Relaxed structures from a DFT study of Cu on N's site in free-standing monolayer h-BN

They can include metastable forms and reference structures, such as a clean host or a free molecule. Learned potentials proposed many of the starting structures, and made any amorphous part.

A slab (B81CuN80, charge +2), relaxed in HSE06:
162
Lattice="22.4557 0 0 -11.2278 19.4472 0 0 0 16" pbc="T T F"
Cu 0 1.44 7.095
B 1.396 2.246 8.417
B 21.06 2.246 8.418
B 11.228 19.277 8.418
N 2.508 1.433 8.526
N 19.948 1.433 8.527
N -1.248 3.616 8.525
N 1.248 3.616 8.524
N -9.968 18.719 8.527
N 9.968 18.719 8.527
B 3.79 2.177 8.646
B 18.666 2.177 8.647
B 0 4.363 8.569
B 2.533 4.354 8.644
B 19.923 4.355 8.646
B 9.971 17.237 8.648
B 12.485 17.237 8.648
B -8.697 19.426 8.571
B 8.697 19.426 8.572
B 5.011 -0.001 8.726
B 17.445 -0.001 8.727
N 4.998 1.442 8.716
N 17.458 1.442 8.718
N 3.749 3.605 8.675
N 18.706 3.605 8.677
N -2.5 5.768 8.715
N 0 5.765 8.671
N 2.5 5.768 8.714
B -1.257 6.501 8.724
B 1.257 6.501 8.723
N -8.73 16.559 8.718
N 8.73 16.559 8.718
N 11.228 16.558 8.678
B -7.474 17.269 8.727
B 7.474 17.269 8.727
N -7.483 18.726 8.674
N 7.483 18.726 8.674
B 7.495 0.002 8.822
B 14.961 0.002 8.823
N 7.488 1.443 8.823
N 14.967 1.443 8.824
B 6.258 2.168 8.782
B 16.197 2.168 8.784
N 6.242 3.604 8.796
N 16.213 3.604 8.798
B 5.013 4.335 8.76
B 7.497 4.328 8.844
B 14.958 4.328 8.845
B 17.442 4.335 8.762
N 4.995 5.765 8.795
N 17.461 5.765 8.797
B 3.759 6.497 8.78
B 6.25 6.49 8.843
B 16.206 6.49 8.845
B 18.697 6.497 8.782
N -3.746 7.925 8.822
N -1.249 7.922 8.784
N 1.249 7.922 8.783
N 3.746 7.925 8.82
B -2.501 8.651 8.821
B 0 8.651 8.803
B 2.502 8.651 8.819
N 0 10.082 8.841
B 9.98 12.951 8.845
B 12.476 12.951 8.846
N -7.485 14.402 8.824
N 7.486 14.402 8.823
N 9.98 14.4 8.798
N 12.475 14.4 8.799
B -6.234 15.116 8.823
B 6.235 15.116 8.823
B 8.729 15.104 8.784
B 11.228 15.099 8.763
B 13.727 15.104 8.784
N -6.239 16.565 8.787
N -3.744 16.567 8.844
N 3.744 16.567 8.844
N 6.239 16.565 8.787
B -4.983 17.282 8.806
B 4.983 17.282 8.807
N -4.99 18.728 8.786
N 4.99 18.728 8.787
B 9.983 0.002 8.868
B 12.473 0.002 8.868
N 9.981 1.442 8.872
N 12.475 1.442 8.872
B 8.741 2.165 8.856
B 11.228 2.164 8.88
B 13.715 2.165 8.857
N 8.735 3.603 8.865
N 11.228 3.603 8.888
N 13.721 3.603 8.866
B 9.984 4.326 8.885
B 12.472 4.326 8.886
N 7.488 5.764 8.86
N 9.981 5.763 8.895
N 12.474 5.763 8.895
N 14.968 5.764 8.862
B 8.739 6.486 8.886
B 11.228 6.485 8.901
B 13.717 6.486 8.887
N 6.241 7.924 8.863
N 8.734 7.923 8.894
N 11.228 7.923 8.905
N 13.722 7.923 8.895
N 16.215 7.924 8.865
B 4.998 8.648 8.854
B 7.491 8.644 8.884
B 9.982 8.642 8.901
B 12.474 8.642 8.902
B 14.965 8.644 8.886
B 17.458 8.648 8.855
N -4.992 10.084 8.871
N -2.496 10.083 8.851
N 2.496 10.083 8.85
N 4.992 10.084 8.869
N 7.487 10.083 8.886
N 9.981 10.082 8.895
N 12.475 10.082 8.895
N 14.969 10.083 8.888
B -3.746 10.805 8.867
B -1.249 10.807 8.856
B 1.249 10.807 8.856
B 3.746 10.805 8.866
B 6.241 10.802 8.878
B 8.734 10.799 8.885
B 11.228 10.797 8.887
B 13.721 10.799 8.886
B 16.215 10.802 8.879
N -6.239 12.243 8.872
N -3.744 12.244 8.873
N -1.248 12.243 8.872
N 1.248 12.243 8.872
N 3.744 12.244 8.872
N 6.239 12.243 8.871
N 8.733 12.242 8.865
N 11.228 12.241 8.862
N 13.722 12.242 8.867
B -4.99 12.961 8.868
B -2.495 12.965 8.874
B 0 12.965 8.876
B 2.496 12.965 8.874
B 4.991 12.961 8.867
B 7.485 12.955 8.856
B 14.971 12.955 8.857
N -4.992 14.405 8.853
N -2.496 14.405 8.873
N 0 14.405 8.88
N 2.496 14.405 8.873
N 4.992 14.405 8.852
B -3.741 15.123 8.858
B -1.247 15.125 8.877
B 1.247 15.125 8.877
B 3.741 15.123 8.858
N -1.248 16.567 8.873
N 1.248 16.567 8.873
B -2.492 17.286 8.858
B 0 17.287 8.875
B 2.492 17.286 8.858
N -2.495 18.729 8.853
N 0 18.728 8.874
N 2.495 18.729 8.853

A slab (B81CuN80, charge +1, net moment 1 μB), relaxed in HSE06:
162
Lattice="22.4557 0 0 -11.2278 19.4472 0 0 0 16" pbc="T T F"
B 7.495 -0.001 7.132
B 9.985 0 7.117
B 12.476 0.002 7.124
N 7.487 1.439 7.132
N 9.981 1.441 7.116
N 12.474 1.442 7.124
B 6.247 2.161 7.149
B 8.736 2.162 7.12
B 11.227 2.163 7.117
B 13.716 2.165 7.14
N 6.233 3.599 7.142
N 8.73 3.602 7.117
N 11.224 3.603 7.115
N 13.717 3.605 7.137
B 7.485 4.323 7.125
B 9.978 4.324 7.113
B 12.469 4.326 7.122
N 4.983 5.754 7.142
N 7.48 5.761 7.119
N 9.975 5.764 7.11
N 12.469 5.765 7.117
N 14.963 5.767 7.146
B 6.235 6.481 7.125
B 8.73 6.484 7.111
B 11.222 6.486 7.11
B 13.714 6.487 7.125
N 3.737 7.911 7.135
N 6.233 7.92 7.119
N 8.728 7.924 7.109
N 11.223 7.926 7.108
N 13.717 7.927 7.117
N 16.212 7.926 7.136
B 2.493 8.637 7.137
B 4.987 8.639 7.123
B 7.482 8.644 7.113
B 9.976 8.646 7.108
B 12.47 8.646 7.11
B 14.963 8.647 7.121
B 17.458 8.647 7.138
N -4.993 10.084 7.123
N -2.496 10.08 7.132
N 0 10.077 7.133
N 2.495 10.076 7.126
N 4.989 10.08 7.119
N 7.483 10.085 7.113
N 9.977 10.087 7.11
N 12.471 10.087 7.11
N 14.967 10.086 7.114
B -3.744 10.802 7.123
B -1.247 10.801 7.127
B 1.249 10.8 7.124
B 3.743 10.801 7.12
B 6.237 10.804 7.117
B 8.731 10.806 7.114
B 11.225 10.806 7.112
B 13.719 10.805 7.113
B 16.215 10.804 7.116
N -6.238 12.244 7.116
N -3.741 12.242 7.116
N -1.245 12.24 7.117
N 1.25 12.24 7.117
N 3.746 12.243 7.119
N 6.241 12.248 7.12
N 11.226 12.249 7.12
N 13.721 12.247 7.118
N 8.734 12.25 7.121
B -7.485 12.961 7.12
B -4.988 12.961 7.116
B -2.492 12.961 7.115
B 0.003 12.962 7.115
B 2.498 12.963 7.117
B 4.993 12.966 7.121
B 7.487 12.969 7.125
B 9.98 12.967 7.127
B 12.474 12.964 7.126
N -7.483 14.404 7.132
N -4.987 14.402 7.121
N -2.491 14.402 7.114
N 0.004 14.403 7.113
N 2.5 14.405 7.118
N 4.997 14.409 7.127
N 7.493 14.416 7.138
N 9.984 14.415 7.144
N 12.476 14.41 7.144
B -8.728 15.117 7.15
B -6.231 15.117 7.132
B -3.737 15.121 7.119
B -1.243 15.123 7.113
B 1.252 15.124 7.116
B 3.746 15.127 7.126
B 6.242 15.13 7.14
N -6.231 16.561 7.146
N -3.737 16.563 7.124
N -1.243 16.564 7.115
N 1.252 16.566 7.118
N 3.749 16.569 7.135
B -4.98 17.28 7.138
B -2.488 17.284 7.119
B 0.005 17.286 7.116
B 2.498 17.287 7.129
N -4.983 18.724 7.146
N -2.49 18.726 7.121
N 0.003 18.727 7.117
N 2.498 18.729 7.134
B 14.968 0.004 7.158
B 17.459 0.007 7.23
N 4.994 1.436 7.179
N 14.967 1.444 7.162
B 3.763 2.159 7.216
B 16.203 2.169 7.201
N 3.733 3.59 7.195
N 16.209 3.607 7.199
B 2.489 4.305 7.211
B 4.992 4.32 7.157
B 14.959 4.328 7.159
B 17.446 4.333 7.239
N -0.008 5.748 7.245
N 2.483 5.739 7.182
N -2.505 5.766 7.249
N 17.456 5.767 7.198
B -1.256 6.485 7.227
B 1.242 6.476 7.189
B 3.737 6.473 7.151
B 16.206 6.489 7.158
B 18.699 6.491 7.2
N -3.748 7.924 7.16
N -1.251 7.917 7.177
N 1.244 7.91 7.156
B -2.5 8.643 7.156
B -0.002 8.639 7.155
B 8.738 15.135 7.153
B 11.23 15.125 7.159
N -8.726 16.565 7.18
N 6.247 16.576 7.158
N 8.747 16.589 7.184
N 11.233 16.58 7.197
B -9.968 17.269 7.217
B -7.471 17.272 7.173
B 4.992 17.29 7.157
B 7.489 17.294 7.192
B 9.992 17.3 7.213
N -7.471 18.718 7.196
N 4.994 18.733 7.179
N 7.494 18.741 7.248
B -8.696 19.426 7.25
B -6.218 19.442 7.173
B 19.95 0.013 7.341
N 2.502 1.421 7.281
N 17.457 1.447 7.25
B 1.289 2.136 7.335
B 18.679 2.177 7.346
N 1.216 3.556 7.278
N 18.698 3.61 7.329
B -0.016 4.325 7.339
B 19.93 4.343 7.345
N -9.96 18.731 7.282
N 10.004 18.777 7.28
B -11.186 19.424 7.337
N 19.939 1.447 7.482
N -1.264 3.617 7.481
B 21.072 2.24 7.751
Cu 0.041 1.419 8.892

A slab (B81CuN80, charge +1, net moment 1 μB), relaxed in HSE06:
162
Lattice="22.4557 0 0 -11.2278 19.4472 0 0 0 16" pbc="T T F"
Cu 0 1.441 14.173
B 1.291 2.185 15.643
B 21.164 2.186 15.643
N 2.481 1.432 15.748
N 19.975 1.432 15.749
B 11.228 19.399 15.653
B 3.752 2.166 15.813
B 18.704 2.166 15.814
N -1.233 3.592 15.75
N 1.233 3.592 15.75
N 3.737 3.598 15.826
N 18.718 3.598 15.827
B 0 4.34 15.781
B 2.504 4.326 15.814
B 19.952 4.326 15.815
N 0 5.76 15.84
N 11.228 16.573 15.829
B 9.98 17.277 15.816
B 12.475 17.277 15.816
N -9.981 18.745 15.753
N -7.486 18.728 15.84
N 7.487 18.728 15.84
N 9.981 18.745 15.753
B -8.716 19.438 15.782
B 8.716 19.438 15.782
B 4.997 0 15.865
B 7.488 0.001 15.917
B 9.981 0.001 15.944
B 12.475 0.001 15.944
B 14.968 0.001 15.917
B 17.459 0 15.865
N 4.983 1.441 15.858
N 7.482 1.442 15.917
N 9.979 1.442 15.946
N 12.476 1.442 15.946
N 14.974 1.442 15.917
N 17.472 1.441 15.858
B 6.241 2.163 15.892
B 8.734 2.162 15.937
B 13.722 2.162 15.937
B 16.215 2.163 15.893
N 6.235 3.601 15.899
N 8.732 3.602 15.944
N 13.724 3.602 15.944
N 16.221 3.601 15.9
B 4.996 4.325 15.876
B 7.488 4.323 15.929
B 14.968 4.324 15.93
B 17.46 4.325 15.877
N -2.492 5.756 15.86
N 2.492 5.755 15.858
N 4.989 5.76 15.899
N 7.484 5.762 15.941
N 14.971 5.762 15.943
N 17.467 5.76 15.901
B -1.251 6.488 15.867
B 1.251 6.488 15.866
B 3.746 6.484 15.892
B 6.241 6.484 15.929
B 16.215 6.484 15.931
B 18.71 6.484 15.894
N -3.742 7.919 15.919
N -1.248 7.92 15.9
N 1.248 7.92 15.899
N 3.742 7.919 15.917
N 6.238 7.921 15.943
N 16.218 7.921 15.946
B -4.992 8.643 15.939
B -2.497 8.644 15.919
B 0 8.645 15.91
B 2.497 8.644 15.918
B 4.992 8.643 15.936
N -4.991 10.082 15.949
N -2.496 10.081 15.937
N 0 10.081 15.931
N 2.496 10.081 15.935
N 4.991 10.082 15.946
B -3.744 10.804 15.946
B -1.248 10.804 15.94
B 1.248 10.804 15.939
B 3.744 10.804 15.944
N -6.239 12.245 15.949
N -3.744 12.244 15.95
N -1.248 12.243 15.95
N 1.248 12.243 15.949
N 3.744 12.244 15.948
N 6.239 12.245 15.946
N 8.734 12.245 15.943
N 11.228 12.246 15.942
N 13.722 12.245 15.945
B -7.486 12.963 15.939
B -4.991 12.964 15.946
B 2.496 12.964 15.949
B 4.991 12.964 15.943
B 7.486 12.963 15.936
B 9.981 12.962 15.93
B 12.475 12.962 15.931
N -7.488 14.408 15.919
N -4.992 14.406 15.937
N -2.496 14.405 15.949
N 2.496 14.405 15.948
N 4.992 14.406 15.934
N 7.488 14.408 15.916
N 9.982 14.408 15.9
N 12.474 14.408 15.9
B -6.237 15.123 15.919
B -3.743 15.125 15.94
B 3.743 15.125 15.938
B 6.238 15.123 15.917
B 8.734 15.122 15.893
B 11.228 15.119 15.878
B 13.722 15.122 15.894
N -8.737 16.572 15.86
N -6.24 16.567 15.9
N -3.745 16.567 15.931
N -1.248 16.567 15.949
N 1.248 16.567 15.948
N 3.745 16.567 15.93
N 6.241 16.567 15.898
N 8.737 16.572 15.859
B -7.482 17.281 15.867
B -4.988 17.285 15.91
B -2.494 17.287 15.939
B 0 17.287 15.949
B 2.495 17.287 15.938
B 4.989 17.285 15.909
B 7.482 17.281 15.866
N -4.993 18.729 15.899
N -2.497 18.728 15.935
N 0 18.728 15.948
N 2.497 18.728 15.935
N 4.993 18.729 15.898
B 11.228 2.162 15.952
N 11.228 3.602 15.959
B 9.981 4.323 15.958
B 12.475 4.323 15.959
N 9.98 5.762 15.967
N 12.476 5.762 15.967
B 8.734 6.483 15.96
B 11.228 6.483 15.972
B 13.722 6.483 15.961
N 8.733 7.923 15.966
N 11.228 7.923 15.976
N 13.723 7.923 15.968
B 7.487 8.643 15.958
B 9.981 8.643 15.972
B 12.475 8.643 15.973
B 14.969 8.643 15.96
N 7.486 10.083 15.958
N 9.981 10.084 15.967
N 12.475 10.084 15.968
N 14.97 10.083 15.961
B -6.239 10.803 15.954
B 6.239 10.803 15.951
B 8.734 10.803 15.958
B 11.228 10.802 15.961
B 13.722 10.803 15.96
B -2.496 12.964 15.951
B 0 12.965 15.951
N 0 14.405 15.953
B -1.248 15.126 15.951
B 1.248 15.126 15.95

A slab (B81CuN80), relaxed in HSE06:
162
Lattice="22.4557 0 0 -11.2278 19.4472 0 0 0 16" pbc="T T F"
Cu -0.021 1.416 6.92
B 1.36 2.225 8.076
N 2.514 1.461 8.465
N 1.274 3.607 8.463
B 3.761 2.177 8.59
N 3.766 3.615 8.565
B 2.518 4.329 8.591
N 4.996 1.455 8.724
B 6.246 2.171 8.733
N 6.253 3.611 8.694
B 5.009 4.333 8.651
B 7.5 4.33 8.732
N 2.51 5.76 8.727
N 5.006 5.771 8.697
N 7.501 5.771 8.742
B 3.756 6.484 8.737
B 6.252 6.491 8.736
B 4.976 0.019 8.812
B 7.477 0.008 8.83
B 9.973 0.002 8.824
B 2.464 0.056 8.762
N 7.489 1.448 8.78
N 9.982 1.443 8.801
N 12.476 1.44 8.815
N 14.97 1.435 8.832
N 17.466 1.426 8.848
B 8.738 2.167 8.78
B 11.231 2.163 8.81
B 13.726 2.159 8.837
N 8.745 3.608 8.764
N 11.239 3.605 8.818
B 0.033 4.266 8.762
B 9.993 4.328 8.797
N 9.995 5.769 8.813
B 1.256 6.46 8.816
B 8.748 6.491 8.789
N 3.751 7.922 8.789
N 6.249 7.93 8.771
N 8.746 7.932 8.817
B 2.497 8.632 8.84
B 4.998 8.645 8.79
B 7.497 8.651 8.805
N 4.994 10.084 8.814
N 7.494 10.091 8.831
B 3.741 10.797 8.838
B 6.241 10.806 8.825
N 3.737 12.237 8.839
N 6.237 12.245 8.833
B 4.984 12.958 8.829
N 2.483 14.396 8.844
N 4.979 14.397 8.818
B 3.73 15.116 8.819
B 6.225 15.116 8.823
N 1.234 16.56 8.839
N 3.726 16.557 8.803
N 6.218 16.554 8.809
B 2.48 17.28 8.813
B 4.972 17.276 8.8
B 7.462 17.271 8.828
N -0.009 18.725 8.826
N 2.482 18.721 8.805
N 4.97 18.716 8.8
N 7.448 18.705 8.825
B 1.239 19.445 8.813
B 3.729 19.441 8.809
B 6.213 19.435 8.82
B 22.329 0.179 8.931
N 19.962 1.398 8.865
B 21.298 1.962 8.933
B 18.725 2.134 8.884
B 16.222 2.151 8.864
N -1.161 3.464 8.945
N 13.735 3.6 8.869
N 16.236 3.59 8.915
B 12.488 4.323 8.859
B 14.987 4.315 8.916
N 0.02 5.716 8.868
N 12.49 5.765 8.891
B 11.243 6.489 8.867
B 13.739 6.482 8.946
N 1.253 7.903 8.871
N 11.241 7.931 8.899
B 0.005 8.621 8.946
B 9.993 8.653 8.872
N 2.494 10.073 8.862
N 9.99 10.095 8.899
B 1.244 10.791 8.908
B 8.741 10.814 8.872
N 1.24 12.234 8.902
N 8.737 12.256 8.886
B -0.008 12.956 8.936
B 2.486 12.955 8.861
B 7.485 12.968 8.856
B 9.983 12.983 8.931
N -0.012 14.398 8.911
N 7.48 14.408 8.851
N 9.979 14.427 8.933
B -1.26 15.123 8.932
B 1.235 15.118 8.863
B 8.726 15.135 8.882
N -3.758 16.575 8.949
N -1.261 16.565 8.894
N 8.72 16.574 8.861
B -5.007 17.302 8.938
B -2.508 17.29 8.898
B -0.013 17.284 8.851
B 9.963 17.311 8.893
N -5.004 18.741 8.863
N -2.504 18.731 8.85
N 9.944 18.75 8.865
N -7.515 18.767 8.866
N -10.056 18.871 8.947
B 8.681 19.418 8.858
N 18.746 3.565 8.956
B -2.428 4.231 8.98
B 17.494 4.297 8.964
N -2.454 5.692 9.009
N 17.49 5.737 9.013
N 14.988 5.756 8.962
B -3.706 6.437 9.032
B -1.222 6.438 8.972
B 16.24 6.468 9.009
N -1.235 7.888 9.001
N 13.736 7.925 8.983
N 16.233 7.912 9.044
B -2.481 8.617 9.042
B 14.985 8.642 9.03
B 12.488 8.651 8.957
N -2.492 10.064 9.047
N 0 10.066 8.958
N 12.484 10.095 8.985
B -1.248 10.79 9.002
B 11.236 10.819 8.954
B 13.729 10.817 9.031
N -1.254 12.234 8.99
N 11.231 12.263 8.972
N 13.721 12.264 9.047
B -2.502 12.961 9.015
B 12.474 12.991 9.016
N -5.005 14.418 9.043
N -2.507 14.405 8.987
N 12.466 14.44 9.022
B -3.755 15.132 8.997
B -8.754 15.18 9.035
B -6.253 15.151 9.038
B 11.221 15.163 8.977
N -8.773 16.637 9.011
N -6.261 16.595 8.996
N 11.213 16.613 8.966
B -7.511 17.33 8.97
B -10.025 17.391 8.985
N -3.722 7.888 9.058
B -4.972 8.625 9.065
N -4.984 10.073 9.08
N 14.977 10.087 9.054
B -6.232 10.807 9.075
B -3.739 10.795 9.067
N -3.748 12.241 9.059
N -6.244 12.255 9.08
B -7.492 12.99 9.066
B -4.996 12.973 9.065
N -7.505 14.44 9.058

A slab (B81CuN80), relaxed in HSE06:
162
Lattice="22.4557 0 0 -11.2278 19.4472 0 0 0 16" pbc="T T F"
Cu 0.008 1.432 6.942
B 21.088 2.23 8.111
N 19.938 1.463 8.505
N -1.278 3.61 8.504
N 18.688 3.616 8.646
B 18.693 2.178 8.657
B 19.936 4.33 8.657
B 19.992 0.057 8.791
N 17.46 1.455 8.804
B 16.211 2.171 8.844
N 16.203 3.611 8.821
B -0.033 4.266 8.79
B 17.447 4.333 8.763
N -2.511 5.76 8.804
N 17.45 5.77 8.822
B 18.701 6.484 8.845
B 14.98 0.007 8.936
B 17.481 0.018 8.872
N 2.496 1.397 8.928
N 14.968 1.447 8.906
B 13.72 2.166 8.929
N 13.713 3.607 8.92
B 14.957 4.33 8.879
N -0.018 5.716 8.897
N 14.957 5.77 8.894
B -1.255 6.46 8.872
B 13.71 6.49 8.939
B 16.205 6.49 8.88
N -3.75 7.921 8.908
N -1.251 7.903 8.934
N 16.208 7.929 8.922
B -2.496 8.631 8.938
B 17.46 8.644 8.932
N -9.942 18.748 8.928
N -7.446 18.704 8.95
N 5.006 18.74 8.933
N 7.516 18.766 8.898
B -8.68 19.417 8.941
B 12.484 0.001 8.973
B 0.129 0.178 8.967
N 4.992 1.424 8.966
N 7.487 1.434 8.989
N 9.982 1.439 8.986
N 12.475 1.443 8.96
B 1.158 1.96 8.967
B 3.732 2.133 8.962
B 6.235 2.149 8.988
B 8.732 2.157 8.993
B 11.226 2.162 8.974
N 1.162 3.463 8.967
N 3.71 3.565 9.004
N 6.221 3.589 9.008
N 8.723 3.599 9.001
N 11.219 3.604 8.974
B 2.428 4.23 9.004
B 4.962 4.297 9.019
B 7.47 4.314 9.013
B 9.97 4.322 8.993
B 12.465 4.326 8.951
N 2.456 5.692 9.015
N 4.967 5.737 9.038
N 7.469 5.755 9.028
N 9.967 5.764 9.003
N 12.463 5.768 8.959
B 1.224 6.438 8.985
B 3.708 6.436 9.036
B 6.217 6.468 9.041
B 8.718 6.481 9.023
B 11.215 6.487 8.989
N 1.237 7.888 9.011
N 3.724 7.888 9.046
N 8.721 7.924 9.034
N 11.216 7.93 9.002
N 13.712 7.931 8.96
B -0.003 8.62 8.985
B 2.483 8.616 9.037
B 7.472 8.642 9.048
B 9.969 8.65 9.025
B 14.961 8.65 8.954
B 12.465 8.652 8.99
N -4.992 10.083 8.964
N -2.492 10.073 8.973
N 0.003 10.065 9.007
N 2.494 10.064 9.043
N 9.973 10.094 9.035
N 12.467 10.094 9.005
N 14.964 10.09 8.978
B -6.239 10.805 8.978
B -3.739 10.796 8.977
B -1.242 10.79 8.996
B 1.25 10.789 9.029
B 8.728 10.816 9.049
B 11.221 10.818 9.025
B 13.717 10.813 8.997
N -6.235 12.244 8.99
N -3.735 12.236 8.992
N -1.238 12.233 9.008
N 1.257 12.233 9.032
N 11.226 12.262 9.031
N 13.72 12.255 9.004
B -7.483 12.967 8.996
B -4.982 12.957 8.992
B -2.485 12.954 9.001
B 0.01 12.955 9.02
B 2.504 12.96 9.04
B 9.982 12.99 9.043
B 12.474 12.982 9.016
N -7.478 14.407 8.992
N -4.977 14.396 8.992
N -2.481 14.396 9.003
N 0.014 14.397 9.018
N 2.509 14.403 9.032
N 5.007 14.416 9.043
N 7.507 14.439 9.047
N 9.991 14.439 9.04
N 12.478 14.426 9.01
B -8.724 15.134 8.99
B -6.224 15.116 8.986
B -3.728 15.115 8.995
B -1.233 15.118 9.008
B 1.261 15.122 9.019
B 3.757 15.131 9.029
B 6.255 15.15 9.037
B 8.755 15.179 9.037
B 11.235 15.162 9.021
N -8.718 16.573 8.967
N -6.216 16.553 8.974
N -3.725 16.556 8.99
N -1.232 16.559 9.002
N 1.262 16.564 9.006
N 3.76 16.573 9.006
N 6.263 16.593 9.011
N 8.774 16.635 9.016
N 11.243 16.613 9.006
B -9.961 17.31 8.963
B -7.46 17.27 8.962
B -4.97 17.275 8.979
B -2.479 17.279 8.994
B 0.014 17.283 8.999
B 2.509 17.289 8.994
B 5.008 17.301 8.985
B 7.512 17.329 8.986
B 10.026 17.39 9.005
N -4.968 18.715 8.974
N -2.481 18.72 8.99
N 0.011 18.725 8.989
N 2.506 18.73 8.97
N 10.057 18.871 8.968
B -6.211 19.433 8.962
B -3.727 19.44 8.984
B -1.237 19.444 8.988
N 6.224 7.911 9.051
B 4.973 8.624 9.054
N 4.986 10.072 9.058
N 7.48 10.087 9.055
B 3.741 10.794 9.052
B 6.234 10.806 9.058
N 3.751 12.24 9.051
N 6.246 12.254 9.058
N 8.736 12.263 9.052
B 4.998 12.971 9.052
B 7.493 12.989 9.054

A slab (B81CuN80), relaxed in HSE06:
162
Lattice="22.4557 0 0 -11.2278 19.4472 0 0 0 16" pbc="T T F"
Cu 0.003 1.44 6.909
B 1.367 2.229 8.096
N 2.517 1.462 8.492
N 1.277 3.609 8.49
B 3.762 2.178 8.639
N 3.768 3.616 8.623
B 2.52 4.33 8.637
B 5.01 4.333 8.735
B 2.464 0.057 8.779
N 4.996 1.455 8.787
B 6.245 2.171 8.823
N 6.253 3.611 8.795
B 0.034 4.266 8.778
N 2.511 5.76 8.782
N 5.006 5.771 8.791
B 3.755 6.484 8.817
B 4.975 0.018 8.862
B 7.476 0.007 8.922
B 9.972 0.001 8.947
B 22.329 0.177 8.94
N 7.488 1.448 8.886
N 9.981 1.443 8.934
N 12.475 1.439 8.95
N 14.969 1.434 8.943
N 17.465 1.425 8.918
N 19.961 1.398 8.89
B 21.297 1.962 8.943
B 16.221 2.15 8.949
B 18.724 2.133 8.926
B 8.737 2.166 8.905
B 11.23 2.162 8.946
N 8.743 3.607 8.897
B 7.499 4.33 8.854
B 9.991 4.327 8.932
N 0.019 5.716 8.888
N 7.5 5.77 8.868
N 9.993 5.768 8.943
B 1.256 6.46 8.857
B 6.252 6.49 8.85
B 8.746 6.49 8.918
N 1.252 7.903 8.92
N 3.75 7.921 8.878
N 6.248 7.929 8.89
N 8.745 7.931 8.94
B 2.497 8.632 8.914
B 4.997 8.644 8.897
B 7.495 8.65 8.925
N 2.493 10.073 8.945
N 4.993 10.083 8.924
N 7.492 10.091 8.943
B 3.74 10.796 8.937
B 6.24 10.805 8.935
N 3.736 12.237 8.944
N 6.236 12.245 8.938
B 4.983 12.958 8.936
B 7.483 12.968 8.946
N 4.978 14.397 8.927
N 7.479 14.407 8.932
B 3.729 15.116 8.932
B 6.224 15.116 8.919
B 8.725 15.134 8.939
N 3.725 16.556 8.923
N 6.217 16.553 8.902
N 8.719 16.573 8.91
B 2.48 17.279 8.936
B 4.971 17.275 8.908
B 7.461 17.271 8.896
B 9.962 17.31 8.919
N -5.005 18.741 8.926
N 2.481 18.721 8.934
N 4.969 18.716 8.907
N 7.447 18.705 8.887
N 9.943 18.749 8.885
N -7.516 18.766 8.891
B 1.238 19.445 8.946
B 3.728 19.44 8.927
B 6.212 19.434 8.901
B 8.681 19.417 8.892
B 13.725 2.158 8.957
N -1.162 3.463 8.952
N 11.237 3.604 8.952
N 13.734 3.599 8.978
N 16.235 3.589 8.985
N 18.746 3.565 8.985
B -2.428 4.231 8.993
B 12.487 4.322 8.977
B 14.986 4.314 8.998
B 17.494 4.297 9.006
N -2.455 5.692 9.016
N 17.49 5.737 9.041
N 12.489 5.764 8.997
N 14.987 5.755 9.029
B -3.707 6.436 9.045
B -1.223 6.438 8.985
B 11.241 6.488 8.981
B 13.738 6.481 9.026
B 16.24 6.468 9.05
N -1.236 7.888 9.017
N 11.24 7.93 8.999
N 13.735 7.924 9.047
B 0.004 8.621 8.982
B 9.992 8.652 8.978
B 12.487 8.65 9.032
N -0.002 10.065 9.003
N 9.989 10.094 8.99
N 12.483 10.094 9.045
B -1.249 10.789 9.037
B 1.243 10.791 8.977
B 8.739 10.813 8.967
B 11.235 10.818 9.02
N -1.256 12.234 9.037
N 1.239 12.233 8.982
N 8.736 12.255 8.967
N 11.23 12.262 9.021
B -0.009 12.955 9.006
B 2.485 12.955 8.959
B 9.982 12.982 8.989
B 12.474 12.991 9.044
N -2.509 14.404 9.039
N -0.013 14.398 8.996
N 2.482 14.396 8.952
N 9.978 14.426 8.975
N 12.465 14.439 9.036
B -3.756 15.132 9.04
B -1.261 15.122 9.008
B 1.234 15.118 8.967
B -8.755 15.179 9.042
B 11.221 15.163 8.998
N -8.774 16.635 9.015
N -6.263 16.594 9.02
N -3.759 16.574 9.008
N -1.262 16.564 8.988
N 1.233 16.559 8.956
N 11.213 16.613 8.978
B -7.512 17.329 8.986
B -5.008 17.301 8.987
B -2.509 17.289 8.984
B -0.013 17.283 8.965
B -10.025 17.39 8.99
N -2.505 18.73 8.953
N -0.01 18.725 8.953
N -10.057 18.87 8.951
N -3.724 7.888 9.066
N 16.233 7.911 9.073
B -4.973 8.624 9.079
B -2.482 8.616 9.053
B 14.984 8.642 9.07
N -4.985 10.072 9.091
N -2.493 10.064 9.064
N 14.976 10.087 9.083
B -6.233 10.807 9.091
B -3.74 10.794 9.08
B 13.729 10.816 9.068
N -3.75 12.24 9.078
N -6.245 12.254 9.09
N 13.72 12.263 9.069
B -7.493 12.99 9.078
B -4.997 12.972 9.081
B -2.503 12.96 9.053
N -7.506 14.439 9.065
N -5.006 14.417 9.065
B -6.255 15.15 9.054
